Relaxed structures: Fm-3m LaSb(100) on I4/mcm Cr5B3(112)

7 cells of LaSb(100) on 3 of Cr5B3(112), with [013] along [1-31]; the film is strained by +0.1% and −4.6% in the plane and +0.6% along its normal. The learned potential PET-MAD placed the film on the substrate, for up to three pairs of terminations. DFT then relaxed up to 6 Å on each side of the interface, with the rest of the substrate held and the rest of the film rigid, and the same atoms of each slab alone.

The interface (72 B, 120 Cr, 28 La and 28 Sb atoms), relaxed in r2SCAN+rVV10:
248
Lattice="6.2281 7.6429 0 -12.4563 7.6429 0 0 0 38.4" pbc="T T F"
B -1.962 2.751 7.631
B -8.191 8.719 7.632
B -1.962 8.719 7.632
B 4.266 8.719 7.632
B -8.191 10.394 7.631
B -1.962 10.394 7.631
Cr -10.097 9.556 7.732
Cr -3.869 9.556 7.732
Cr 2.359 9.556 7.732
Cr 0.005 1.912 7.921
B -5.04 3.731 7.875
B 1.188 3.731 7.875
B -11.269 7.741 7.872
B -5.041 7.741 7.872
B 1.188 7.741 7.872
Cr -6.223 9.555 7.921
Cr 0.005 9.555 7.921
B -5.04 11.374 7.875
B -7.65 5.733 8.35
B -1.422 5.733 8.35
B -7.65 13.376 8.35
Cr -3.054 4.392 8.48
Cr 3.174 4.392 8.48
Cr -9.283 7.074 8.482
Cr -3.054 7.074 8.482
Cr 3.174 7.074 8.482
Cr -3.054 12.035 8.48
Cr -5.392 5.734 8.71
Cr 0.836 5.734 8.71
Cr -5.392 13.377 8.71
Cr -0.739 3.856 8.964
Cr -6.968 7.611 8.962
Cr -0.739 7.611 8.962
Cr 5.489 7.611 8.962
Cr -6.967 11.499 8.964
Cr -0.739 11.499 8.964
Cr -2.291 1.911 9.611
Cr -8.519 9.554 9.611
Cr -2.291 9.554 9.611
Cr -4.659 3.197 9.868
Cr 1.569 3.197 9.868
Cr -10.887 8.266 9.869
Cr -4.658 8.266 9.869
Cr 1.57 8.266 9.869
Cr -4.659 10.84 9.868
B -0.176 1.911 9.97
B -6.404 9.554 9.97
B -0.176 9.554 9.97
Cr -7.788 5.732 10.501
Cr -1.56 5.732 10.501
Cr 4.668 5.732 10.501
B -2.707 3.832 10.628
B -5.849 4.83 10.614
B 0.379 4.83 10.614
B -5.849 6.633 10.614
B 0.379 6.633 10.614
B -8.934 7.633 10.628
B -2.706 7.633 10.628
B 3.522 7.633 10.628
B -8.935 11.475 10.628
B -2.707 11.475 10.628
B -5.849 12.473 10.614
B -5.849 14.276 10.614
Cr -3.885 5.733 10.781
Cr 2.344 5.733 10.781
Cr -3.885 13.376 10.781
B 0.915 1.911 11.395
B -5.313 9.554 11.395
B 0.915 9.554 11.395
Cr -0.765 0.575 11.504
Cr -0.767 3.245 11.505
Cr -6.993 8.218 11.504
Cr -0.765 8.218 11.504
Cr -6.995 10.888 11.505
Cr -0.766 10.888 11.505
Cr -9.381 9.555 11.757
Cr -3.153 9.555 11.757
Cr 3.075 9.555 11.757
Cr -4.687 3.83 12.164
Cr 1.541 3.83 12.164
Cr -10.915 7.636 12.165
Cr -4.687 7.636 12.165
Cr 1.541 7.636 12.165
Cr -4.687 11.473 12.164
Cr -6.194 5.732 12.555
Cr 0.034 5.732 12.555
Cr -6.194 13.375 12.555
Cr -2.381 4.422 12.772
Cr -8.609 7.042 12.772
Cr -2.381 7.042 12.772
Cr 3.847 7.042 12.772
Cr -8.609 12.065 12.772
Cr -2.381 12.065 12.772
B -4.071 5.732 12.943
B 2.158 5.732 12.943
B -4.071 13.375 12.943
Cr 0.771 1.911 13.503
Cr -5.457 9.554 13.503
Cr 0.771 9.554 13.503
B -3.517 2.813 13.655
B -0.403 3.821 13.655
B -6.631 7.643 13.655
B -0.403 7.643 13.655
B 5.825 7.643 13.655
B -9.745 8.652 13.655
B -3.517 8.652 13.655
B 2.711 8.652 13.655
B -9.745 10.456 13.655
B -3.517 10.456 13.655
B -6.631 11.464 13.655
B -0.403 11.464 13.655
Cr -1.579 1.913 13.81
Cr -7.809 9.55 13.824
Cr -1.581 9.551 13.821
B -9.187 5.734 14.364
B -2.964 5.734 14.369
B 3.26 5.728 14.353
Cr -4.657 4.424 14.544
Cr 1.568 4.419 14.533
Cr -10.88 7.045 14.536
Cr 1.567 7.041 14.523
Cr -4.654 12.071 14.53
Cr -4.66 7.04 14.55
Cr -7.077 13.372 14.734
Cr -7.067 5.737 14.765
Cr -0.846 5.727 14.78
Cr -2.334 3.824 15.176
Cr -8.562 7.65 15.173
Cr -2.345 7.638 15.189
Cr 3.878 7.649 15.158
Cr -8.574 11.453 15.169
Cr -2.334 11.465 15.163
Cr -10.087 9.564 15.57
Cr -3.867 9.555 15.577
Cr 2.36 9.559 15.566
Cr -0.036 0.625 15.778
Cr -0.054 3.218 15.827
Cr -6.272 8.251 15.839
Cr -0.042 8.252 15.814
Cr -6.274 10.85 15.803
Cr -0.037 10.846 15.818
B -1.725 1.911 15.98
B -7.95 9.546 16.014
B -1.719 9.553 15.988
Cr -3.112 5.733 16.515
Cr 3.103 5.74 16.481
Cr -9.34 5.752 16.517
B 5.037 6.641 16.631
B 1.912 7.633 16.62
B -4.293 11.456 16.618
B -4.3 3.832 16.687
B 1.922 3.822 16.663
B -7.389 4.824 16.686
B -1.181 4.823 16.731
B -7.395 6.639 16.712
B -1.155 6.637 16.725
B -10.494 7.664 16.652
B -4.313 7.663 16.676
B -7.418 12.483 16.656
Cr -5.483 5.735 16.819
Cr 0.747 5.714 16.777
Cr -5.483 13.39 16.778
Cr -2.336 3.208 17.534
Cr -2.327 8.216 17.488
Cr 3.877 8.229 17.486
Cr -8.528 10.888 17.546
Cr -2.357 10.889 17.484
B -0.668 1.881 17.565
Cr -8.521 8.228 17.602
B -0.694 9.55 17.619
B -6.85 9.577 17.578
Cr 1.445 1.923 17.731
Cr 1.479 9.521 17.689
Cr -4.709 9.59 17.83
Cr -12.367 7.6 18.038
Cr -6.108 11.524 18.048
Cr -6.133 3.799 18.16
Cr 0.064 3.792 18.215
Cr 0.096 7.648 18.246
Cr -6.181 7.658 18.208
Cr -7.755 5.636 18.523
Cr 4.698 5.785 18.49
Cr -1.549 5.764 18.627
Cr 2.299 6.917 18.603
Cr -3.941 12.221 18.598
Cr -3.988 4.466 18.727
Cr 2.39 4.495 18.712
Cr -10.197 7.047 18.728
Cr -3.924 7.005 18.651
B 0.632 5.696 18.845
B -5.631 5.792 19.024
B -5.702 13.399 19.052
Sb -9.602 9.636 19.939
Sb -1.851 3.491 20.2
Sb -5.12 8.611 20.543
La -2.448 10.21 20.483
La -0.156 0.575 20.678
La 1.858 9.229 20.724
Sb -6.124 4.338 20.817
Sb -0.832 7.469 20.785
La -6.906 11.295 20.775
Sb 3.517 6.259 20.865
Sb -4.332 13.186 21.046
La -7.857 7.115 21.057
La 0.801 4.736 21.289
La -3.492 5.976 21.386
Sb 0.038 0.563 24.032
Sb -2.619 10.351 24.05
Sb 1.835 9.259 24.089
Sb -7.078 11.421 24.104
La -6.195 4.332 24.235
La 3.607 6.517 24.185
La -0.835 7.638 24.189
La -5.269 8.726 24.211
La -4.408 13.085 24.238
La -1.753 3.248 24.307
Sb -7.95 7.088 24.276
La -9.733 9.789 24.308
Sb 0.94 4.866 24.392
Sb -3.511 5.98 24.441
La 0.048 0.523 27.515
Sb -1.734 3.257 27.491
Sb -6.182 4.349 27.491
La 0.938 4.891 27.515
La -3.511 5.983 27.515
Sb 3.605 6.532 27.491
La -7.959 7.075 27.515
Sb -0.844 7.624 27.491
Sb -5.293 8.716 27.491
La 1.828 9.258 27.515
Sb -9.741 9.808 27.491
La -2.621 10.35 27.515
La -7.07 11.442 27.515
Sb -4.403 13.083 27.491
La -1.728 3.261 30.666
La -6.177 4.353 30.666
La 3.611 6.537 30.666
La -0.838 7.629 30.666
La -5.287 8.721 30.666
La -9.736 9.813 30.666
La -4.397 13.088 30.666
Sb 0.048 0.532 30.842
Sb 0.938 4.899 30.842
Sb -3.511 5.991 30.842
Sb -7.959 7.083 30.842
Sb 1.828 9.267 30.842
Sb -2.621 10.358 30.842
Sb -7.069 11.45 30.842

The strained slab of Fm-3m LaSb(100) alone (28 La and 28 Sb atoms), relaxed in r2SCAN+rVV10:
56
Lattice="6.2281 7.6429 0 -12.4563 7.6429 0 0 0 23.04" pbc="T T F"
Sb -1.769 3.275 6.565
Sb -6.218 4.366 6.565
Sb 3.569 6.55 6.565
Sb -0.88 7.642 6.565
Sb -5.328 8.734 6.565
Sb -9.777 9.826 6.565
Sb -4.438 13.101 6.565
La 0.01 0.544 6.673
La 0.899 4.912 6.673
La -3.549 6.003 6.673
La -7.998 7.095 6.673
La 1.789 9.279 6.673
La -2.659 10.371 6.673
La -7.108 11.463 6.673
Sb 0.01 0.538 9.887
La -1.77 3.267 9.852
La -6.218 4.359 9.852
Sb 0.899 4.905 9.887
Sb -3.549 5.997 9.887
La 3.569 6.543 9.852
Sb -7.998 7.089 9.887
La -0.88 7.634 9.852
La -5.329 8.726 9.852
Sb 1.789 9.273 9.887
La -9.777 9.818 9.852
Sb -2.66 10.364 9.887
Sb -7.108 11.456 9.887
La -4.439 13.094 9.852
Sb -1.77 3.259 13.138
Sb -6.219 4.351 13.138
Sb 3.568 6.534 13.138
Sb -0.88 7.626 13.138
Sb -5.329 8.718 13.138
Sb -9.778 9.81 13.138
Sb -4.439 13.085 13.138
La 0.012 0.525 13.162
La 0.901 4.893 13.162
La -3.547 5.984 13.162
La -7.996 7.076 13.162
La 1.791 9.26 13.162
La -2.657 10.352 13.162
La -7.106 11.444 13.162
La -1.765 3.263 16.313
La -6.213 4.355 16.313
La 3.574 6.539 16.313
La -0.875 7.631 16.313
La -5.324 8.723 16.313
La -9.772 9.814 16.313
La -4.434 13.09 16.313
Sb 0.012 0.534 16.489
Sb 0.902 4.901 16.489
Sb -3.547 5.993 16.489
Sb -7.996 7.085 16.489
Sb 1.791 9.268 16.489
Sb -2.657 10.36 16.489
Sb -7.106 11.452 16.489

The interface (72 B, 120 Cr, 28 La and 28 Sb atoms), relaxed in r2SCAN+rVV10:
248
Lattice="6.2281 7.6429 0 -12.4563 7.6429 0 0 0 38.4" pbc="T T F"
Cr -4.58 5.732 7.631
Cr 1.648 5.732 7.631
Cr -4.58 13.375 7.631
Cr -6.952 4.448 7.709
Cr -0.724 4.448 7.709
B -8.607 5.733 7.716
B -2.379 5.733 7.716
B 3.849 5.733 7.716
Cr -6.953 7.016 7.711
Cr -0.725 7.016 7.711
Cr 5.503 7.016 7.711
Cr -6.952 12.091 7.709
B -1.919 2.771 8.335
B -8.15 8.694 8.336
B -1.922 8.694 8.336
B 4.306 8.694 8.336
B -8.148 10.414 8.335
B -1.919 10.414 8.335
B -5.116 3.775 8.494
B 1.112 3.775 8.494
B -11.344 7.689 8.493
B -5.115 7.689 8.493
B 1.113 7.689 8.493
B -5.116 11.418 8.494
Cr 0.001 1.911 8.646
Cr -10.103 9.554 8.565
Cr -6.227 9.554 8.646
Cr -3.875 9.554 8.565
Cr 0.001 9.554 8.646
Cr 2.353 9.554 8.565
Cr -3.092 4.359 9.153
Cr 3.136 4.359 9.153
B -7.651 5.731 9.173
B -1.423 5.731 9.173
Cr -9.32 7.106 9.155
Cr -3.092 7.106 9.155
Cr 3.136 7.106 9.155
Cr -3.092 12.002 9.153
B -7.651 13.374 9.173
Cr -5.436 5.732 9.529
Cr 0.792 5.733 9.529
Cr -5.436 13.376 9.529
Cr -0.778 3.815 9.899
Cr -7.006 7.651 9.895
Cr -0.778 7.651 9.895
Cr 5.45 7.651 9.895
Cr -7.007 11.457 9.899
Cr -0.778 11.458 9.899
Cr -2.28 1.912 10.338
Cr -8.509 9.555 10.338
Cr -2.28 9.555 10.338
Cr -4.703 3.218 10.589
Cr 1.525 3.218 10.589
Cr -10.933 8.246 10.589
Cr -4.705 8.246 10.589
Cr 1.524 8.246 10.589
Cr -4.703 10.861 10.589
B -0.171 1.911 10.743
B -6.399 9.554 10.743
B -0.171 9.554 10.743
Cr -7.799 5.732 11.287
Cr -1.571 5.732 11.287
Cr 4.658 5.732 11.287
B -2.728 3.825 11.397
B -5.857 4.826 11.441
B 0.371 4.826 11.441
B -5.858 6.637 11.441
B 0.37 6.637 11.441
B -8.955 7.64 11.396
B -2.727 7.64 11.396
B 3.501 7.64 11.396
B -8.956 11.468 11.397
B -2.728 11.468 11.397
B -5.857 12.469 11.441
B -5.858 14.28 11.441
Cr -3.905 5.733 11.579
Cr 2.323 5.733 11.579
Cr -3.905 13.376 11.579
B 0.923 1.911 12.158
B -5.305 9.554 12.158
B 0.923 9.554 12.158
Cr -0.77 0.601 12.316
Cr -0.77 3.221 12.316
Cr -6.998 8.243 12.316
Cr -0.77 8.243 12.316
Cr -6.998 10.864 12.316
Cr -0.77 10.864 12.316
Cr -9.413 9.554 12.533
Cr -3.185 9.554 12.533
Cr 3.043 9.554 12.533
Cr -4.689 3.821 12.942
Cr 1.539 3.821 12.942
Cr -10.918 7.643 12.942
Cr -4.69 7.643 12.942
Cr 1.539 7.643 12.942
Cr -4.69 11.464 12.942
Cr -6.194 5.732 13.351
Cr 0.034 5.732 13.351
Cr -6.194 13.375 13.351
Cr -2.381 4.422 13.568
Cr -8.609 7.042 13.568
Cr -2.381 7.042 13.568
Cr 3.847 7.042 13.568
Cr -8.609 12.065 13.568
Cr -2.381 12.065 13.568
B -4.071 5.732 13.739
B 2.158 5.732 13.739
B -4.071 13.375 13.739
Cr 0.768 1.911 14.31
Cr -5.453 9.552 14.305
Cr 0.761 9.556 14.305
B -3.512 2.823 14.446
B 2.714 8.653 14.445
B -3.501 10.455 14.447
B -6.627 11.466 14.443
B -0.406 3.834 14.474
B -6.63 7.633 14.46
B -0.413 7.622 14.468
B 5.824 7.639 14.456
B -9.74 8.646 14.455
B -3.503 8.644 14.455
B -9.743 10.45 14.459
B -0.409 11.48 14.471
Cr -1.575 1.915 14.608
Cr -7.8 9.546 14.608
Cr -1.569 9.552 14.614
B -9.19 5.737 15.149
B -2.963 5.731 15.159
B 3.251 5.725 15.153
Cr -4.669 4.418 15.311
Cr 1.558 4.404 15.335
Cr 1.556 7.044 15.305
Cr -10.894 7.052 15.335
Cr -4.664 7.052 15.314
Cr -4.649 12.057 15.3
Cr -7.069 5.745 15.596
Cr -0.827 5.717 15.645
Cr -7.072 13.367 15.553
Cr 3.895 7.64 15.948
Cr -2.348 3.83 16.006
Cr -8.568 7.637 15.998
Cr -2.332 7.631 16.011
Cr -8.551 11.456 15.959
Cr -2.341 11.475 15.992
Cr 2.32 9.558 16.329
Cr -10.119 9.534 16.374
Cr -3.859 9.562 16.36
Cr -0.037 0.596 16.599
Cr -0.056 3.215 16.631
Cr -6.253 8.246 16.607
Cr -0.047 8.241 16.595
Cr -6.24 10.862 16.554
Cr -0.059 10.878 16.627
B -1.734 1.917 16.764
B -7.921 9.541 16.768
B -1.717 9.563 16.802
Cr -3.126 5.714 17.229
Cr 3.101 5.72 17.224
Cr -9.349 5.781 17.214
B -4.315 3.871 17.446
B -4.268 7.569 17.437
B 1.95 7.605 17.394
B 1.937 3.852 17.508
Cr -5.521 5.727 17.54
B 5.008 6.581 17.541
B -4.27 11.533 17.451
B -7.445 12.508 17.543
Cr -5.509 13.373 17.469
B -7.471 4.893 17.605
Cr 0.729 5.702 17.589
B -10.507 7.573 17.636
B -1.225 4.807 17.687
B -7.443 6.639 17.661
B -1.213 6.572 17.683
Cr 3.892 8.185 18.149
Cr -8.532 10.904 18.14
B -0.745 1.905 18.347
Cr -2.408 3.171 18.282
Cr -2.275 8.212 18.268
Cr -8.476 8.319 18.327
B -0.679 9.559 18.337
Cr -2.334 10.909 18.304
Cr 1.383 1.873 18.449
Cr -4.723 9.548 18.39
B -6.833 9.64 18.367
Cr 1.445 9.552 18.441
Cr 0.322 7.628 18.83
Cr -6.041 11.635 18.834
Cr -6.121 3.937 18.922
Cr -6.004 7.649 18.911
Cr -6.252 15.235 18.929
Cr 0.232 3.763 18.98
La -1.813 5.316 20.457
Sb -3.65 7.89 20.506
Sb -4.164 3.2 20.708
Sb 1.186 6.01 20.708
La -10.162 6.819 20.659
Sb -2.151 11.805 20.838
La 3.654 8.114 20.884
La -9.282 11.147 20.856
Sb -6.802 13.166 20.902
Sb 0.393 1.883 20.955
Sb -7.572 8.443 21
La -0.655 9.097 21.092
La -5.089 10.471 21.332
La -5.852 5.847 21.386
Sb -1.503 4.788 24.054
La 0.321 2.016 24.212
La -4.11 3.107 24.247
La 1.187 6.344 24.21
Sb -10.345 6.919 24.181
Sb 3.848 8.037 24.176
Sb -9.457 11.296 24.174
La -3.237 7.507 24.298
La -7.711 8.573 24.282
Sb -0.55 9.096 24.307
La -2.338 11.848 24.276
La -6.805 12.992 24.25
Sb -5.887 5.839 24.44
Sb -5.023 10.229 24.4
Sb 0.316 2.02 27.522
Sb -4.133 3.112 27.522
La -1.461 4.746 27.546
La -5.909 5.838 27.546
Sb 1.206 6.387 27.522
La -10.358 6.929 27.546
Sb -3.243 7.479 27.522
La 3.878 8.021 27.546
Sb -7.691 8.571 27.522
La -0.571 9.113 27.546
La -5.02 10.205 27.546
La -9.468 11.297 27.546
Sb -2.353 11.847 27.522
Sb -6.802 12.938 27.522
La 0.322 2.025 30.697
La -4.127 3.116 30.697
La 1.212 6.392 30.697
La -3.237 7.484 30.697
La -7.686 8.576 30.697
La -2.347 11.851 30.697
La -6.796 12.943 30.697
Sb -1.461 4.754 30.873
Sb -5.909 5.846 30.873
Sb -10.358 6.938 30.873
Sb 3.878 8.03 30.873
Sb -0.571 9.121 30.873
Sb -5.02 10.213 30.873
Sb -9.468 11.305 30.873

The interface (72 B, 120 Cr, 28 La and 28 Sb atoms), relaxed in r2SCAN+rVV10:
248
Lattice="6.2281 7.6429 0 -12.4563 7.6429 0 0 0 38.4" pbc="T T F"
B -9.898 9.553 7.515
B -3.67 9.553 7.515
B 2.558 9.553 7.515
Cr 0.762 3.066 7.877
Cr -11.695 8.397 7.878
Cr -5.467 8.397 7.878
Cr 0.762 8.397 7.878
Cr -5.466 10.709 7.877
Cr 0.762 10.709 7.877
Cr -1.533 1.914 8.014
Cr -7.761 9.557 8.014
Cr -1.533 9.557 8.014
Cr -3.243 3.787 8.378
Cr 2.985 3.787 8.378
Cr -9.467 7.679 8.376
Cr -3.239 7.679 8.376
Cr 2.989 7.679 8.376
Cr -3.243 11.43 8.378
Cr -4.664 5.731 8.78
Cr 1.564 5.731 8.78
Cr -4.664 13.374 8.78
Cr -7.019 4.384 9
Cr -0.791 4.384 9
B -8.699 5.733 8.957
B -2.471 5.733 8.957
B 3.757 5.733 8.957
Cr -7.019 7.082 8.998
Cr -0.791 7.082 8.998
Cr 5.438 7.082 8.998
Cr -7.019 12.027 9
Cr -10.1 9.553 9.696
Cr -3.872 9.553 9.696
Cr 2.357 9.553 9.696
B -1.952 2.817 9.845
B -8.179 8.648 9.844
B -1.951 8.648 9.844
B 4.277 8.648 9.844
B -8.18 10.46 9.845
B -1.952 10.46 9.845
B -5.075 3.811 9.86
B 1.153 3.811 9.86
B -11.303 7.653 9.862
B -5.075 7.653 9.862
B 1.153 7.653 9.862
B -5.075 11.453 9.86
Cr -0.018 1.912 10.037
Cr -6.247 9.555 10.037
Cr -0.018 9.555 10.037
B -7.647 5.733 10.52
B -1.419 5.733 10.52
B -7.647 13.376 10.52
Cr -3.106 4.441 10.684
Cr 3.122 4.441 10.684
Cr -9.335 7.024 10.684
Cr -3.107 7.024 10.684
Cr 3.122 7.024 10.684
Cr -3.106 12.084 10.684
Cr -5.485 5.733 10.914
Cr 0.743 5.733 10.914
Cr -5.485 13.376 10.914
Cr -0.797 3.829 11.339
Cr -7.025 7.638 11.338
Cr -0.797 7.638 11.338
Cr 5.431 7.638 11.338
Cr -7.025 11.472 11.339
Cr -0.797 11.472 11.339
Cr -2.3 1.911 11.752
Cr -8.528 9.554 11.752
Cr -2.3 9.554 11.752
Cr -4.713 3.222 11.968
Cr 1.515 3.222 11.968
Cr -10.942 8.242 11.968
Cr -4.714 8.242 11.968
Cr 1.514 8.242 11.968
Cr -4.713 10.864 11.968
B -0.18 1.911 12.148
B -6.408 9.554 12.148
B -0.18 9.554 12.148
Cr -7.802 5.732 12.688
Cr -1.574 5.732 12.688
Cr 4.654 5.732 12.688
B -2.748 3.821 12.84
B -5.862 4.83 12.84
B 0.366 4.83 12.84
B -5.862 6.634 12.84
B 0.366 6.634 12.84
B -8.976 7.643 12.84
B -2.748 7.643 12.84
B 3.48 7.643 12.84
B -8.976 11.464 12.84
B -2.748 11.464 12.84
B -5.862 12.473 12.84
B -5.862 14.277 12.84
Cr -3.922 5.732 12.991
Cr 2.307 5.732 12.991
Cr -3.922 13.375 12.991
B 0.92 1.911 13.552
B -5.308 9.554 13.552
B 0.92 9.554 13.552
Cr -0.77 0.601 13.723
Cr -0.77 3.221 13.723
Cr -6.998 8.243 13.723
Cr -0.77 8.243 13.723
Cr -6.998 10.864 13.723
Cr -0.77 10.864 13.723
Cr -9.413 9.554 13.94
Cr -3.185 9.554 13.94
Cr 3.043 9.554 13.94
Cr -4.684 3.809 14.33
Cr 1.531 3.819 14.346
Cr -4.692 7.644 14.32
Cr -10.925 7.651 14.337
Cr 1.545 7.657 14.336
Cr -4.689 11.459 14.331
Cr 0.031 5.739 14.748
Cr -6.2 13.381 14.748
Cr -6.216 5.724 14.756
Cr -2.384 4.39 15.007
Cr -8.602 7.064 14.984
Cr -2.385 7.052 14.994
Cr 3.86 7.07 15.02
Cr -8.596 12.046 15.01
Cr -2.377 12.039 14.989
B -4.061 5.721 15.11
B 2.18 5.738 15.113
B -4.066 13.377 15.111
Cr 0.755 1.91 15.707
Cr -5.482 9.548 15.714
Cr 0.77 9.565 15.734
B -0.415 3.821 15.843
B -3.517 2.806 15.915
B -6.66 7.646 15.895
B -0.42 7.66 15.858
B 5.807 7.657 15.902
B -3.52 8.648 15.857
B -9.746 8.655 15.867
B 2.714 8.667 15.912
B -9.741 10.457 15.879
B -3.526 10.451 15.863
B -0.434 11.442 15.92
B -6.647 11.45 15.888
Cr -1.58 1.909 16.041
Cr -1.584 9.549 15.989
Cr -7.803 9.553 15.992
B -9.186 5.733 16.486
B -2.974 5.728 16.532
B 3.283 5.735 16.537
Cr -4.684 7.022 16.627
Cr -4.69 4.425 16.658
Cr 1.559 4.453 16.669
Cr 1.566 7.035 16.659
Cr -10.906 7.052 16.663
Cr -4.689 12.069 16.662
Cr -0.862 5.744 16.898
Cr -7.061 13.356 16.93
Cr -7.055 5.723 16.954
Cr -2.409 3.814 17.522
Cr -8.592 7.666 17.47
Cr -2.388 7.663 17.486
Cr 3.855 7.663 17.515
Cr -8.604 11.45 17.512
Cr -2.365 11.429 17.464
Cr -3.909 9.56 17.723
Cr -10.157 9.573 17.751
Cr -0.074 3.246 17.898
Cr -0.086 8.193 17.938
Cr 2.322 9.564 17.893
Cr -6.346 8.211 18.047
Cr -0.06 0.595 18.08
B -7.948 9.558 18.091
Cr -6.294 10.884 18.074
Cr -0.13 10.878 18.128
B -1.746 9.528 18.203
B -1.712 1.926 18.251
Cr -3.126 13.343 18.448
B -4.321 7.586 18.531
B -4.356 3.981 18.616
Cr 3.13 5.697 18.608
Cr -3.112 5.768 18.619
B 1.905 3.824 18.703
Cr 0.761 5.716 18.729
B -10.435 7.566 18.686
B 1.934 7.562 18.655
B -4.27 11.514 18.685
B -1.125 4.894 18.788
Cr -5.548 5.827 18.76
B 5.087 6.558 18.792
B -1.145 6.612 18.932
Cr -5.437 13.421 18.905
B -7.447 4.836 18.981
B -7.512 6.554 18.997
B -7.379 12.504 18.957
La -8.59 9.999 20.633
Sb -11.271 8.138 20.802
La -3.969 8.905 20.794
La -0.525 3.292 20.905
Sb 3.005 9.395 20.858
Sb -1.303 10.601 20.921
Sb -5.891 11.612 20.875
Sb -6.628 7.325 21.028
Sb 2.051 5.061 21.062
La 0.352 7.882 21.077
Sb -2.306 6.144 21.197
La -4.891 4.442 21.305
La 4.705 6.725 21.316
La -3.117 13.233 21.263
Sb -8.53 9.943 24.184
Sb -0.504 3.365 24.282
La -11.183 8.305 24.321
Sb -4.059 8.89 24.274
La 3.04 9.412 24.337
La -1.385 10.496 24.337
La -5.859 11.563 24.324
La 2.141 5.011 24.353
La -2.272 6.142 24.364
La -6.724 7.259 24.35
Sb 0.386 7.771 24.37
Sb -3.18 13.227 24.424
Sb -4.951 4.511 24.473
Sb 4.823 6.658 24.46
La -0.507 3.395 27.632
La -4.956 4.487 27.632
Sb 2.16 5.037 27.608
Sb -2.289 6.128 27.608
La 4.832 6.671 27.632
Sb -6.738 7.22 27.608
La 0.383 7.763 27.632
Sb -11.186 8.312 27.608
La -4.066 8.854 27.632
Sb 3.05 9.404 27.608
La -8.515 9.946 27.632
Sb -1.399 10.496 27.608
Sb -5.848 11.588 27.608
La -3.176 13.222 27.632
La 2.166 5.041 30.783
La -2.283 6.133 30.783
La -6.732 7.225 30.783
La -11.181 8.317 30.783
La 3.055 9.409 30.783
La -1.393 10.501 30.783
La -5.842 11.592 30.783
Sb -0.507 3.404 30.959
Sb -4.955 4.495 30.959
Sb 4.832 6.679 30.959
Sb 0.383 7.771 30.959
Sb -4.066 8.863 30.959
Sb -8.514 9.954 30.959
Sb -3.176 13.23 30.959
